Relaxed point defects in AgGaO2 (Pna21)

Each is one defect in a periodic cell, named by the atoms that it adds and removes. Nearby atoms may have rearranged, and its site needn't be the most stable one. Unless it was free, the lattice is the bulk crystal's, which may come from another functional.

One O vacancy (Ag16Ga16O31), relaxed in r2SCAN:
63
Lattice="5.5312 7.1605 -5.5044 -5.5312 7.1605 -5.5044 0 28.6422 -11.0087" pbc="T T T"
O 0.186 40.046 -20.141
Ga -0.325 38.508 -19.271
O -0.048 31.56 -17.54
O -3.022 36.31 -17.417
O 2.562 36.35 -17.435
O -0.601 34.518 -16.986
O 2.217 33.41 -16.853
Ag 0.292 29.519 -16.503
Ga 0.427 33.045 -16.538
Ga -2.364 34.832 -16.526
Ga 3.212 34.927 -16.461
O 0.127 25.621 -14.732
O -2.501 28.036 -14.712
O 3.043 28.028 -14.698
O 0.24 32.711 -14.725
O 0.682 29.761 -14.207
O -4.846 29.851 -14.199
O -2.071 30.992 -14.139
O 3.427 30.992 -14.148
Ag 2.43 25.978 -13.772
Ga -3.084 29.499 -13.751
Ga -0.391 24.154 -13.738
Ag -3.042 25.995 -13.72
Ag -0.25 27.649 -13.687
Ga 2.446 29.482 -13.734
Ga -0.29 31.251 -13.724
O -2.983 21.994 -11.983
O -0.103 17.178 -11.899
O 2.524 22.06 -11.916
O -0.226 24.521 -11.932
O -0.632 20.208 -11.455
O 2.155 19.056 -11.435
O 2.154 26.177 -11.392
O -0.53 27.553 -11.358
Ga 0.386 18.73 -11.021
Ga -2.398 20.538 -11.011
Ga 3.132 20.568 -11.027
Ag 0.237 22.386 -11.034
Ag -2.459 24.042 -11.008
Ag 3.179 24.107 -11.001
Ga 0.362 25.981 -10.952
Ag 0.61 15.43 -10.43
O 3.117 13.674 -9.198
O 0.252 18.412 -9.205
O -2.413 13.775 -9.129
O -4.888 15.515 -8.66
O 3.353 16.644 -8.628
O -2.117 16.724 -8.63
Ag 2.476 11.615 -8.279
Ag -3.028 11.674 -8.295
Ga 2.364 15.102 -8.305
Ga -0.292 16.878 -8.334
Ag -0.192 20.528 -8.325
Ag -0.109 13.998 -8.247
Ga -3.119 15.22 -8.224
O -0.203 10.102 -6.435
O -0.649 13.095 -6.069
O 2.117 11.889 -5.901
Ag 0.287 8.017 -5.516
Ag -2.408 9.768 -5.48
Ag 3.068 9.789 -5.52
Ga 0.327 11.612 -5.534
Ag -0.176 6.168 -2.798
